Relaxed point defects in BeZnSi2P4 (I-4)

Each is one defect in a periodic cell, named by the atoms that it adds and removes. Nearby atoms may have rearranged, and its site needn't be the most stable one. Unless it was free, the lattice is the bulk crystal's, which may come from another functional.

N in place of one Si atom (Be6NP24Si11Zn6, atomic moments summing to 0.5 μB), loosely relaxed in HSE06:
48
Lattice="2.6211 -7.8634 -5.1778 2.6211 7.8634 -5.1778 7.8634 -2.6211 5.1778" pbc="T T T"
Si 7.856 -0.012 -7.771
Zn 5.266 -2.627 -7.683
P 3.871 3.958 -6.452
P 9.12 -1.283 -6.421
P 6.634 1.304 -6.422
P 3.891 -1.231 -6.337
Si 5.353 -5.305 -5.284
Be 7.938 -2.705 -5.277
Be 2.667 -2.623 -5.16
Be 13.084 -2.626 -5.162
Be 2.651 2.648 -5.171
Si 5.213 5.241 -5.176
Si 5.288 0.084 -5.094
Be 7.77 2.59 -5.093
P 4.065 -3.885 -4.02
P 6.588 -1.429 -3.99
P 6.562 -6.662 -3.938
P 9.21 -3.875 -3.928
P 11.767 -1.38 -3.935
P 9.195 1.394 -3.94
P 4.041 1.633 -3.852
P 3.917 6.622 -3.939
P 6.246 3.72 -3.829
N 4.952 2.879 -2.943
Zn 2.664 -5.224 -2.642
Zn 7.849 -5.249 -2.562
Si 5.289 -2.637 -2.592
Si 10.492 -2.616 -2.556
Zn 7.879 -0.013 -2.591
Zn 2.726 0.086 -2.574
Zn 7.754 5.095 -2.565
P 4.17 3.737 -1.531
P 9.272 -6.568 -1.222
P 6.447 -3.939 -1.167
P 4.03 -1.357 -1.228
P 9.258 -1.328 -1.192
P 1.234 1.294 -1.221
P 9.229 3.879 -1.196
P 6.573 1.175 -1.063
Si 7.87 -7.85 0.004
Si 7.878 -2.65 0.032
Be 5.256 -0.078 0.074
Si 7.884 2.56 0.066
P 9.227 -3.983 1.268
P 6.546 -1.348 1.301
P 9.194 1.209 1.301
Si 7.87 -5.218 2.59
Si 7.854 -0.04 2.608

N in place of one Si atom (Be6NP24Si11Zn6, charge -1), relaxed in HSE06:
48
Lattice="2.6211 -7.8634 -5.1778 2.6211 7.8634 -5.1778 7.8634 -2.6211 5.1778" pbc="T T T"
Zn 5.257 -2.635 -7.679
P 3.873 3.951 -6.45
P 9.12 -1.29 -6.416
P 6.644 1.297 -6.415
P 3.89 -1.231 -6.33
Si 5.386 -5.309 -5.29
Be 7.945 -2.728 -5.267
Be 13.086 -2.648 -5.155
Si 10.485 0.01 -5.163
Be 2.63 2.638 -5.185
Be 2.681 -2.636 -5.148
Si 5.291 0.084 -5.081
Be 7.773 2.587 -5.08
P 4.086 -3.902 -4.013
P 6.598 -1.426 -3.978
P 6.591 -6.682 -3.948
P 9.236 -3.908 -3.934
P 11.77 -1.384 -3.931
P 9.189 1.379 -3.913
P 4.026 1.651 -3.875
P 3.929 6.614 -3.932
P 6.231 3.737 -3.843
N 4.824 3.013 -3.062
Si 5.25 -7.873 -2.596
Zn 7.859 -5.253 -2.563
Zn 2.671 -5.229 -2.635
Si 5.295 -2.634 -2.584
Si 10.485 -2.626 -2.557
Zn 2.747 0.091 -2.573
Zn 7.798 0.04 -2.498
Zn 7.764 5.07 -2.546
P 4.17 3.762 -1.533
P 9.281 -6.581 -1.213
P 6.456 -3.944 -1.158
P 4.062 -1.336 -1.218
P 9.245 -1.33 -1.216
P 1.25 1.279 -1.202
P 6.411 1.338 -1.163
P 9.223 3.842 -1.174
Si 2.608 -2.612 -0.018
Si 7.894 -2.648 0.036
Si 7.843 2.459 0.024
Be 5.366 -0.061 0.055
P 9.234 -3.991 1.271
P 6.563 -1.37 1.325
P 9.197 1.205 1.31
Si 7.873 -5.221 2.598
Si 7.88 -0.056 2.62

N in place of one Si atom (Be6NP24Si11Zn6, charge -2, atomic moments summing to 0.5 μB), loosely relaxed in HSE06:
48
Lattice="2.6211 -7.8634 -5.1778 2.6211 7.8634 -5.1778 7.8634 -2.6211 5.1778" pbc="T T T"
Si 7.826 -0.076 -7.792
Zn 5.214 2.615 -7.79
Zn 5.453 -2.849 -7.748
P 3.918 -1.377 -6.513
P 6.613 1.247 -6.479
P 3.825 3.984 -6.487
P 9.079 -1.358 -6.437
P 6.841 -4.138 -6.253
Si 5.166 0.023 -5.236
Si 10.441 -0.026 -5.209
Si 5.223 -5.231 -5.127
Be 7.855 -2.615 -5.106
P 4.058 1.523 -4.086
P 6.398 3.712 -4.1
P 11.757 -1.403 -3.98
P 6.5 -1.326 -3.982
P 9.152 1.41 -4.009
P 3.954 6.543 -4.008
P 6.494 -6.677 -3.923
P 9.229 -3.867 -3.937
P 3.911 -3.826 -3.943
Zn 2.743 0.148 -2.714
Zn 7.712 5.073 -2.701
Zn 7.871 -5.269 -2.636
Si 5.24 -2.575 -2.618
Si 10.486 -2.63 -2.581
Zn 7.66 0.203 -2.585
N 5.245 2.602 -1.65
P 9.241 -6.6 -1.251
P 6.498 -3.905 -1.313
P 4.005 -1.261 -1.297
P 9.173 -1.266 -1.33
P 9.206 3.901 -1.267
P 1.265 1.304 -1.236
P 6.275 1.477 -1.083
Be 5.211 -5.212 -0.112
Si 2.682 -2.655 -0.089
Si 7.863 -2.605 -0.056
Be 10.489 -0.028 -0.096
Be 10.484 -5.223 -0.044
Si 7.9 2.569 0.045
Be 10.481 5.202 -0.036
Be 5.243 -0.032 0.051
P 9.175 -3.955 1.194
P 6.553 -1.308 1.248
P 9.204 1.161 1.237
Si 7.843 -5.211 2.522
Si 7.869 -0.048 2.585

N in place of one Si atom (Be6NP24Si11Zn6, charge -3), relaxed in HSE06:
48
Lattice="2.6211 -7.8634 -5.1778 2.6211 7.8634 -5.1778 7.8634 -2.6211 5.1778" pbc="T T T"
Zn 5.469 -2.853 -7.761
Si 7.811 -0.055 -7.776
Zn 5.208 2.611 -7.776
P 3.914 -1.398 -6.535
P 3.832 3.974 -6.458
P 9.079 -1.352 -6.444
P 6.59 1.25 -6.445
P 6.849 -4.112 -6.232
Si 5.219 -5.237 -5.151
Si 5.091 0.029 -5.214
Si 10.438 -0.026 -5.215
Be 7.838 -2.586 -5.099
P 6.433 3.767 -4.059
P 9.226 -3.875 -3.962
P 3.907 -3.842 -3.952
P 11.753 -1.405 -3.984
P 6.466 -1.318 -3.994
P 9.148 1.403 -4.012
P 4.018 1.486 -4.044
P 3.976 6.546 -4.007
P 6.486 -6.671 -3.925
Zn 2.7 0.105 -2.767
Zn 7.75 5.113 -2.723
Zn 7.869 -5.258 -2.646
Si 10.479 -2.651 -2.598
Si 5.23 -2.573 -2.626
Zn 7.637 0.196 -2.606
N 5.344 2.698 -1.508
P 9.159 -1.282 -1.362
P 9.241 -6.607 -1.268
P 6.49 -3.903 -1.321
P 3.99 -1.25 -1.319
P 9.22 3.897 -1.274
P 1.257 1.285 -1.245
P 6.294 1.482 -1.07
Be 5.194 -5.166 -0.088
Be 10.48 -5.238 -0.057
Si 2.733 -2.657 -0.072
Si 7.858 -2.608 -0.068
Be 10.494 -0.094 -0.088
Be 5.236 -0.03 0.036
Si 7.929 2.559 0.044
Be 10.487 5.192 -0.03
P 9.146 -3.987 1.173
P 6.574 -1.284 1.236
P 9.238 1.154 1.23
Si 7.848 -5.24 2.531
Si 7.894 -0.043 2.573

Fe in place of one Be atom (Be5FeP24Si12Zn6, atomic moments summing to 3.4 μB), relaxed in r2SCAN:
48
Lattice="2.6211 -7.8634 -5.1778 2.6211 7.8634 -5.1778 7.8634 -2.6211 5.1778" pbc="T T T"
Zn 5.228 -2.629 -7.767
P 6.65 -3.917 -6.428
P 3.861 -1.297 -6.419
P 9.124 -1.298 -6.411
P 6.629 1.291 -6.428
P 3.859 3.937 -6.422
Si 5.282 -5.207 -5.185
Be 2.625 -2.617 -5.17
Be 7.878 -2.608 -5.172
Si 5.247 0.002 -5.192
P 3.949 1.372 -3.954
P 6.543 -6.616 -3.942
P 3.954 -3.866 -3.942
P 9.184 -3.869 -3.941
P 6.535 -1.374 -3.946
P 11.715 -1.326 -3.89
P 9.17 1.379 -3.949
P 6.548 3.835 -3.949
P 4.018 6.56 -3.901
Si 5.27 -7.868 -2.576
Zn 2.638 -5.235 -2.584
Zn 7.87 -5.247 -2.592
Si 5.248 -2.622 -2.59
Si 10.46 -2.621 -2.567
Zn 2.646 -0.02 -2.612
Zn 7.857 -0.001 -2.598
Si 5.24 2.613 -2.592
Si 10.481 2.602 -2.603
P 1.327 1.391 -1.299
P 9.159 3.855 -1.301
P 9.248 -6.56 -1.236
P 6.485 -3.927 -1.248
P 4.002 -1.335 -1.242
P 9.22 -1.321 -1.231
P 6.456 1.295 -1.247
Si 7.847 -7.84 -0.003
Be 5.245 -5.249 -0.009
Si 2.644 -2.655 -0.011
Si 7.85 -2.626 -0.004
Fe 0.005 -0.001 -0.007
Be 5.23 -0.011 0.007
Be 10.478 -0.002 0
Si 7.82 2.594 -0.011
P 9.149 -3.998 1.238
P 6.567 -1.248 1.238
P 9.152 1.252 1.224
Zn 5.215 -2.611 2.557
Si 7.862 0.016 2.578

Fe in place of one Be atom (Be5FeP24Si12Zn6, charge +2, atomic moments summing to 3.5 μB), relaxed in r2SCAN:
48
Lattice="2.6211 -7.8634 -5.1778 2.6211 7.8634 -5.1778 7.8634 -2.6211 5.1778" pbc="T T T"
Fe 5.252 0 -10.342
Zn 5.202 -2.644 -7.741
P 6.648 -3.925 -6.419
P 3.854 -1.298 -6.407
P 9.113 -1.312 -6.413
P 6.631 1.294 -6.403
P 3.854 3.922 -6.418
Si 5.28 -5.207 -5.168
Be 2.629 -2.617 -5.174
Be 7.864 -2.602 -5.172
Si 5.24 -0.002 -5.184
P 6.553 -6.612 -3.939
P 3.943 -3.867 -3.938
P 9.171 -3.868 -3.943
P 6.539 -1.367 -3.94
P 11.714 -1.304 -3.875
P 3.935 1.375 -3.947
P 9.173 1.363 -3.942
P 6.557 3.847 -3.934
P 4.013 6.528 -3.872
Si 5.271 -7.846 -2.581
Zn 2.665 -5.233 -2.571
Zn 7.862 -5.235 -2.594
Si 5.252 -2.621 -2.604
Si 10.451 -2.638 -2.571
Zn 2.646 -0.035 -2.625
Zn 7.858 -0.004 -2.596
Si 5.238 2.616 -2.604
P 1.3 1.392 -1.288
P 9.194 3.845 -1.284
P 9.255 -6.546 -1.241
P 6.477 -3.928 -1.243
P 4.009 -1.326 -1.243
P 9.227 -1.317 -1.231
P 6.46 1.302 -1.246
Si 7.846 -7.829 -0.049
Be 5.256 -5.247 -0.016
Si 2.655 -2.662 -0.046
Si 7.853 -2.628 -0.019
Be 5.232 -0.005 -0.003
Be 10.477 -0.01 -0.004
Si 7.815 2.597 0
P 9.157 -3.991 1.229
P 6.559 -1.254 1.227
P 9.161 1.251 1.225
Si 7.89 -5.275 2.543
Si 7.838 0.026 2.543
Zn 5.227 -2.594 2.555

Fe in place of one Be atom (Be5FeP24Si12Zn6, charge -2, atomic moments summing to 2 μB), relaxed in r2SCAN:
48
Lattice="2.6211 -7.8634 -5.1778 2.6211 7.8634 -5.1778 7.8634 -2.6211 5.1778" pbc="T T T"
Zn 5.257 -2.609 -7.802
Si 7.866 -0.042 -7.774
P 6.653 -3.908 -6.422
P 3.861 -1.294 -6.432
P 9.127 -1.289 -6.399
P 6.632 1.293 -6.437
P 3.861 3.946 -6.418
Si 5.266 -5.23 -5.21
Be 2.627 -2.613 -5.17
Be 7.891 -2.613 -5.177
Si 5.245 0.007 -5.2
Be 7.866 2.603 -5.179
Si 10.516 -0.026 -5.134
Si 5.217 5.24 -5.138
P 11.839 -1.398 -3.951
P 3.941 1.371 -3.951
P 9.19 1.357 -3.954
P 3.923 6.642 -3.956
P 6.528 -6.622 -3.94
P 3.962 -3.868 -3.942
P 9.203 -3.861 -3.946
P 6.534 -1.377 -3.947
P 6.541 3.842 -3.947
Zn 7.884 -5.254 -2.599
Zn 2.612 -5.245 -2.603
Si 5.238 -2.618 -2.583
Si 10.504 -2.578 -2.608
Zn 2.614 0.001 -2.581
Zn 7.858 0 -2.589
Si 5.241 2.615 -2.585
Si 10.45 2.606 -2.584
Zn 7.846 5.241 -2.585
P 9.189 3.885 -1.264
P 9.251 -6.571 -1.227
P 6.489 -3.926 -1.243
P 3.987 -1.342 -1.231
P 9.222 -1.333 -1.226
P 6.442 1.284 -1.236
P 1.274 1.358 -1.241
Si 7.848 -2.618 0.018
Be 5.218 -0.016 0.014
Be 10.472 0.009 -0.003
Si 7.843 2.62 -0.039
P 9.143 -4.007 1.25
P 9.146 1.266 1.21
P 6.563 -1.241 1.26
Si 7.897 0.017 2.592
Fe 7.862 -2.64 5.069

Fe in place of one Be atom (Be5FeP24Si12Zn6, charge -4), relaxed in r2SCAN:
48
Lattice="2.6211 -7.8634 -5.1778 2.6211 7.8634 -5.1778 7.8634 -2.6211 5.1778" pbc="T T T"
Zn 5.271 -2.605 -7.792
Si 7.848 -0.044 -7.783
Zn 5.232 2.646 -7.749
P 6.667 -3.915 -6.407
P 3.876 -1.282 -6.421
P 9.128 -1.28 -6.395
P 6.649 1.302 -6.435
P 3.84 3.977 -6.398
Fe 2.64 -7.836 -5.182
Si 5.249 -5.249 -5.224
Be 2.628 -2.599 -5.156
Be 7.914 -2.615 -5.172
Si 5.27 0.018 -5.191
Si 10.522 -0.026 -5.104
Si 5.191 5.263 -5.117
P 11.886 -1.368 -3.952
P 6.531 3.846 -3.957
P 3.888 6.657 -3.966
P 6.529 -6.622 -3.942
P 3.967 -3.861 -3.927
P 9.237 -3.85 -3.941
P 6.556 -1.377 -3.94
P 3.948 1.371 -3.94
P 9.205 1.388 -3.938
Zn 7.903 -5.254 -2.599
Si 5.239 -2.604 -2.571
Si 10.549 -2.554 -2.618
Zn 2.601 0.028 -2.558
Zn 7.877 0.019 -2.578
Si 5.256 2.616 -2.574
Zn 7.853 5.206 -2.564
Si 10.421 2.677 -2.535
P 9.257 -6.577 -1.207
P 6.501 -3.91 -1.236
P 3.987 -1.328 -1.221
P 9.238 -1.325 -1.221
P 1.24 1.284 -1.186
P 6.465 1.303 -1.223
P 9.281 4.033 -1.198
Si 7.922 2.672 -0.059
Be 5.259 -5.251 0.006
Si 7.856 -2.596 0.033
Be 5.237 -0.004 0.019
Be 10.471 0.025 0.017
P 9.148 1.267 1.231
P 9.144 -3.993 1.261
P 6.562 -1.235 1.285
Si 7.923 -0.017 2.644

Fe in place of one Be atom (Be5FeP24Si12Zn6, charge -3, atomic moments summing to 1.8 μB), loosely relaxed in r2SCAN:
48
Lattice="2.6211 -7.8634 -5.1778 2.6211 7.8634 -5.1778 7.8634 -2.6211 5.1778" pbc="T T T"
Zn 5.255 -2.601 -7.792
Si 7.871 -0.04 -7.757
P 6.652 -3.906 -6.439
P 3.85 -1.281 -6.44
P 9.134 -1.292 -6.396
P 6.628 1.281 -6.427
P 3.853 3.955 -6.416
Si 5.284 -5.212 -5.2
Be 7.89 -2.615 -5.185
Si 5.25 -0.009 -5.186
Be 7.87 2.603 -5.18
Si 10.507 -0.016 -5.134
Si 5.206 5.248 -5.137
P 6.528 -6.629 -3.951
P 9.19 -3.871 -3.957
P 6.553 -1.384 -3.964
P 3.902 1.366 -3.956
P 9.178 1.352 -3.95
P 6.535 3.836 -3.952
P 3.961 -3.851 -3.938
P 11.823 -1.389 -3.937
P 3.937 6.638 -3.924
Zn 7.866 -5.253 -2.602
Zn 2.624 -5.236 -2.594
Si 5.254 -2.598 -2.58
Si 10.473 -2.581 -2.612
Zn 2.575 -0.001 -2.572
Zn 7.852 0 -2.581
Si 5.21 2.607 -2.596
Si 10.441 2.611 -2.579
Zn 7.854 5.233 -2.584
P 6.42 1.279 -1.253
P 9.192 3.88 -1.255
P 9.239 -6.57 -1.243
P 6.494 -3.917 -1.235
P 3.968 -1.341 -1.244
P 9.216 -1.333 -1.229
P 1.282 1.392 -1.244
Be 10.483 -5.233 -0.007
Si 7.856 -2.607 0.032
Be 5.206 -0.017 -0.003
Be 10.459 0.021 -0.012
Si 7.84 2.599 -0.042
P 9.14 -4.022 1.236
P 9.16 1.272 1.191
P 6.553 -1.223 1.26
Si 7.912 0.036 2.58
Fe 7.875 -2.63 5.077

Fe in place of one Be atom (Be5FeP24Si12Zn6, charge -1, atomic moments summing to 2.6 μB), relaxed in r2SCAN:
48
Lattice="2.6211 -7.8634 -5.1778 2.6211 7.8634 -5.1778 7.8634 -2.6211 5.1778" pbc="T T T"
Zn 5.243 -2.618 -7.78
Si 7.887 -0.027 -7.756
P 6.642 -3.925 -6.426
P 3.861 -1.296 -6.424
P 9.128 -1.299 -6.405
P 6.63 1.287 -6.431
P 3.858 3.946 -6.423
Si 5.259 -5.231 -5.207
Be 2.624 -2.618 -5.174
Be 7.88 -2.615 -5.173
Si 5.244 0.002 -5.192
Si 10.491 -0.001 -5.162
Be 7.864 2.605 -5.183
Si 5.247 5.226 -5.172
P 3.946 1.372 -3.952
P 9.181 1.367 -3.955
P 6.548 3.843 -3.952
P 6.531 -6.619 -3.943
P 3.955 -3.872 -3.947
P 9.193 -3.869 -3.942
P 6.534 -1.377 -3.944
P 11.755 -1.352 -3.899
P 3.991 6.589 -3.914
Zn 7.873 -5.253 -2.598
Zn 2.624 -5.238 -2.588
Si 5.24 -2.626 -2.59
Si 10.471 -2.602 -2.576
Zn 2.624 -0.006 -2.601
Zn 7.859 0.001 -2.597
Si 5.244 2.616 -2.593
Si 10.462 2.61 -2.601
P 1.276 1.359 -1.281
P 9.207 3.894 -1.28
P 9.249 -6.569 -1.237
P 6.485 -3.929 -1.247
P 3.995 -1.336 -1.244
P 9.217 -1.324 -1.226
P 6.462 1.303 -1.244
Si 7.845 -2.623 0.003
Fe 0.006 -0.002 -0.004
Be 5.229 -0.009 0.007
Be 10.477 0.007 -0.001
Si 7.848 2.621 -0.034
P 9.146 -4.003 1.235
P 6.564 -1.244 1.244
P 9.151 1.266 1.215
Zn 5.229 -2.623 2.576
Si 7.882 0.017 2.576

Fe in place of one Be atom (Be5FeP24Si12Zn6, charge +1, atomic moments summing to 4.1 μB), relaxed in r2SCAN:
48
Lattice="2.6211 -7.8634 -5.1778 2.6211 7.8634 -5.1778 7.8634 -2.6211 5.1778" pbc="T T T"
Zn 5.204 -2.641 -7.746
P 6.642 -3.923 -6.427
P 3.859 -1.293 -6.414
P 9.122 -1.306 -6.415
P 6.626 1.291 -6.415
P 3.862 3.924 -6.421
Fe 2.631 -7.865 -5.169
Si 5.282 -5.206 -5.165
Be 2.625 -2.616 -5.173
Be 7.869 -2.606 -5.173
Si 5.24 -0.001 -5.18
P 6.548 -6.618 -3.944
P 3.949 -3.861 -3.941
P 9.178 -3.865 -3.946
P 6.537 -1.371 -3.947
P 11.7 -1.309 -3.877
P 3.944 1.379 -3.947
P 9.174 1.371 -3.949
P 6.549 3.835 -3.943
P 4.031 6.531 -3.877
Si 5.274 -7.85 -2.569
Zn 2.658 -5.232 -2.575
Zn 7.859 -5.235 -2.596
Si 5.253 -2.619 -2.595
Si 10.446 -2.636 -2.558
Zn 2.646 -0.033 -2.622
Zn 7.859 -0.004 -2.599
Si 5.24 2.613 -2.588
P 1.316 1.399 -1.303
P 9.181 3.842 -1.304
P 9.246 -6.545 -1.247
P 6.48 -3.926 -1.247
P 4.005 -1.33 -1.246
P 9.222 -1.316 -1.232
P 6.466 1.298 -1.25
Si 7.847 -7.827 -0.033
Be 5.251 -5.247 -0.01
Si 2.655 -2.664 -0.032
Si 7.85 -2.626 -0.013
Be 5.235 -0.009 0.002
Be 10.477 -0.006 0.002
Si 7.815 2.597 0
P 9.151 -3.994 1.228
P 6.565 -1.25 1.231
P 9.152 1.252 1.222
Si 7.887 -5.277 2.556
Zn 5.222 -2.604 2.552
Si 7.842 0.027 2.562

Fe in place of one Be atom (Be5FeP24Si12Zn6, charge +2), relaxed in HSE06:
48
Lattice="2.6211 -7.8634 -5.1778 2.6211 7.8634 -5.1778 7.8634 -2.6211 5.1778" pbc="T T T"
Fe 5.25 0.005 -10.306
Zn 5.202 -2.644 -7.756
P 6.63 -3.937 -6.421
P 3.858 -1.303 -6.411
P 9.097 -1.304 -6.42
P 6.624 1.293 -6.389
P 3.851 3.916 -6.429
Si 5.252 -5.224 -5.154
Be 2.63 -2.624 -5.185
Be 7.849 -2.603 -5.171
Si 5.227 -0.005 -5.17
P 6.537 -6.624 -3.95
P 9.184 -3.851 -3.954
P 3.943 -3.851 -3.95
P 6.53 -1.376 -3.947
P 11.742 -1.375 -3.946
P 3.937 1.39 -3.936
P 9.179 1.383 -3.938
P 6.55 3.847 -3.924
P 3.966 6.599 -3.945
Si 5.248 -7.833 -2.578
Zn 2.676 -5.252 -2.595
Zn 7.862 -5.236 -2.602
Si 10.459 -2.651 -2.56
Si 5.251 -2.621 -2.597
Zn 2.64 -0.049 -2.617
Zn 7.864 -0.012 -2.594
Si 5.238 2.619 -2.583
P 9.26 -6.556 -1.252
P 6.475 -3.925 -1.246
P 4.013 -1.328 -1.24
P 9.248 -1.318 -1.235
P 1.214 1.315 -1.224
P 6.483 1.326 -1.243
P 9.292 3.919 -1.209
Si 7.843 -7.821 -0.061
Si 2.652 -2.665 -0.058
Be 5.253 -5.234 -0.013
Si 7.859 -2.627 -0.028
Be 5.24 0.006 -0.004
Be 10.481 -0.012 0.002
Si 7.836 2.615 0.025
P 9.161 -4.003 1.204
P 6.564 -1.248 1.204
P 9.16 1.226 1.225
Si 7.912 -5.258 2.548
Zn 5.247 -2.586 2.569
Si 7.824 0 2.552

Fe in place of one Be atom (Be5FeP24Si12Zn6, charge +1, atomic moments summing to 4.2 μB), relaxed in HSE06:
48
Lattice="2.6211 -7.8634 -5.1778 2.6211 7.8634 -5.1778 7.8634 -2.6211 5.1778" pbc="T T T"
Zn 5.219 -2.649 -7.751
P 6.661 -3.922 -6.418
P 3.864 -1.291 -6.413
P 9.126 -1.302 -6.406
P 6.636 1.285 -6.411
P 3.849 3.934 -6.42
Fe 2.625 -7.861 -5.175
Si 5.291 -5.192 -5.162
Be 2.627 -2.613 -5.182
Be 7.87 -2.597 -5.17
Si 5.242 0.004 -5.176
P 6.54 -6.624 -3.95
P 9.178 -3.852 -3.951
P 3.951 -3.846 -3.953
P 3.942 1.388 -3.958
P 9.166 1.38 -3.96
P 6.528 -1.384 -3.948
P 11.686 -1.299 -3.864
P 6.551 3.824 -3.95
P 4.051 6.535 -3.877
Si 5.283 -7.853 -2.563
Zn 2.668 -5.225 -2.572
Zn 7.868 -5.244 -2.594
Si 5.247 -2.622 -2.588
Si 10.446 -2.638 -2.554
Zn 2.648 -0.035 -2.625
Zn 7.859 -0.01 -2.597
Si 5.236 2.613 -2.594
P 1.33 1.425 -1.305
P 9.162 3.817 -1.301
P 9.26 -6.561 -1.239
P 6.483 -3.918 -1.24
P 4.003 -1.336 -1.237
P 9.222 -1.331 -1.222
P 6.447 1.299 -1.247
Si 7.843 -7.823 -0.025
Be 5.251 -5.242 -0.017
Si 2.655 -2.675 -0.03
Si 7.847 -2.625 0.007
Be 5.224 -0.008 0
Be 10.475 -0.009 -0.007
Si 7.8 2.585 0.007
P 9.15 -4.013 1.224
P 6.56 -1.232 1.225
P 9.155 1.246 1.208
Zn 5.225 -2.605 2.547
Si 7.872 -5.279 2.551
Si 7.851 0.029 2.553

Fe in place of one Be atom (Be5FeP24Si12Zn6, atomic moments summing to 3.5 μB), relaxed in HSE06:
48
Lattice="2.6211 -7.8634 -5.1778 2.6211 7.8634 -5.1778 7.8634 -2.6211 5.1778" pbc="T T T"
Zn 5.229 -2.648 -7.759
P 6.669 -3.921 -6.414
P 3.856 -1.29 -6.417
P 9.13 -1.291 -6.405
P 6.634 1.284 -6.424
P 3.85 3.946 -6.415
Fe 2.626 -7.859 -5.177
Si 5.288 -5.197 -5.182
Be 2.622 -2.614 -5.176
Be 7.887 -2.601 -5.175
Si 5.246 0.002 -5.188
Si 5.265 5.2 -5.182
P 9.188 -3.86 -3.951
P 3.96 -3.846 -3.954
P 6.536 -1.384 -3.956
P 3.952 1.388 -3.967
P 9.16 1.384 -3.967
P 6.545 3.82 -3.965
P 6.537 -6.625 -3.948
P 11.689 -1.299 -3.858
P 4.044 6.536 -3.874
Si 5.277 -7.87 -2.57
Zn 2.65 -5.221 -2.579
Zn 7.875 -5.25 -2.593
Si 5.254 -2.62 -2.591
Si 10.448 -2.62 -2.561
Zn 2.657 -0.025 -2.622
Zn 7.86 -0.007 -2.595
Si 5.243 2.613 -2.594
Si 10.471 2.586 -2.615
P 1.35 1.421 -1.316
P 9.151 3.827 -1.32
P 9.257 -6.57 -1.23
P 6.487 -3.916 -1.238
P 4.003 -1.349 -1.236
P 9.218 -1.332 -1.214
P 6.438 1.287 -1.24
Si 7.844 -7.835 0.005
Be 5.244 -5.247 -0.02
Si 7.843 -2.62 0.022
Be 5.218 -0.017 0.006
Be 10.473 0.001 -0.005
Si 7.811 2.593 -0.027
P 9.143 -4.014 1.235
P 6.559 -1.229 1.245
P 9.141 1.256 1.202
Zn 5.212 -2.621 2.55
Si 7.874 0.027 2.569

Fe in place of one Be atom (Be5FeP24Si12Zn6, charge -1, atomic moments summing to 2.7 μB), loosely relaxed in HSE06:
48
Lattice="2.6211 -7.8634 -5.1778 2.6211 7.8634 -5.1778 7.8634 -2.6211 5.1778" pbc="T T T"
Zn 5.245 -2.628 -7.777
Si 7.899 -0.028 -7.754
P 6.659 -3.923 -6.413
P 3.854 -1.288 -6.419
P 9.128 -1.297 -6.398
P 6.647 1.28 -6.427
P 3.848 3.946 -6.414
Si 5.266 -5.223 -5.211
Be 2.622 -2.606 -5.168
Be 7.882 -2.605 -5.172
Si 5.246 0.007 -5.197
Si 10.485 0.001 -5.161
Be 7.864 2.605 -5.184
Si 5.245 5.219 -5.172
P 6.529 -6.624 -3.952
P 3.961 -3.859 -3.957
P 9.193 -3.856 -3.952
P 6.526 -1.382 -3.952
P 3.949 1.378 -3.962
P 9.183 1.377 -3.97
P 6.54 3.828 -3.971
P 11.725 -1.328 -3.879
P 4.024 6.57 -3.894
Zn 7.884 -5.26 -2.598
Zn 2.636 -5.236 -2.582
Si 5.24 -2.624 -2.588
Si 10.464 -2.601 -2.575
Zn 2.635 -0.015 -2.602
Zn 7.864 -0.001 -2.598
Si 5.242 2.615 -2.593
Si 10.456 2.602 -2.6
Zn 7.847 5.232 -2.613
P 1.301 1.39 -1.301
P 9.184 3.865 -1.298
P 9.262 -6.57 -1.218
P 6.476 -3.93 -1.246
P 4.005 -1.342 -1.228
P 9.219 -1.333 -1.216
P 6.447 1.3 -1.235
Si 7.835 -2.623 0.002
Fe 0.007 0 -0.002
Be 5.228 -0.011 0.011
Be 10.472 0.005 -0.001
Si 7.838 2.617 -0.04
P 9.13 -4.007 1.233
P 6.569 -1.234 1.242
P 9.139 1.261 1.203
Si 7.882 0.026 2.578

Fe in place of one Be atom (Be5FeP24Si12Zn6, charge -2, atomic moments summing to 2.5 μB), relaxed in HSE06:
48
Lattice="2.6211 -7.8634 -5.1778 2.6211 7.8634 -5.1778 7.8634 -2.6211 5.1778" pbc="T T T"
Zn 5.243 -2.628 -7.765
Si 7.9 -0.034 -7.749
P 6.66 -3.924 -6.413
P 3.845 -1.28 -6.426
P 9.137 -1.294 -6.393
P 6.642 1.272 -6.424
P 3.848 3.955 -6.409
Si 5.283 -5.217 -5.193
Be 2.623 -2.606 -5.173
Be 7.882 -2.611 -5.176
Si 5.243 0.002 -5.18
Si 10.488 0.003 -5.153
Si 5.238 5.226 -5.162
P 6.535 -6.639 -3.953
P 3.957 -3.853 -3.954
P 9.183 -3.854 -3.961
P 6.546 -1.395 -3.967
P 3.931 1.391 -3.974
P 9.18 1.377 -3.972
P 6.541 3.821 -3.981
P 11.732 -1.331 -3.875
P 4.015 6.574 -3.887
Zn 7.879 -5.258 -2.597
Zn 2.64 -5.234 -2.576
Si 5.259 -2.623 -2.594
Si 10.449 -2.596 -2.576
Zn 2.63 -0.007 -2.602
Zn 7.863 -0.002 -2.593
Si 5.224 2.62 -2.597
Si 10.454 2.605 -2.598
P 1.311 1.393 -1.285
P 9.18 3.861 -1.302
P 9.264 -6.576 -1.228
P 6.489 -3.922 -1.242
P 4 -1.35 -1.239
P 9.212 -1.336 -1.213
P 6.431 1.3 -1.246
Be 5.251 -5.258 -0.017
Si 7.845 -2.619 0.027
Fe 0.003 -0.003 -0.006
Be 5.221 -0.012 0.002
Be 10.46 0.009 -0.005
Si 7.834 2.612 -0.037
P 9.145 -4.02 1.231
P 6.56 -1.223 1.244
P 9.149 1.259 1.189
Zn 5.225 -2.633 2.56
Si 7.905 0.021 2.574
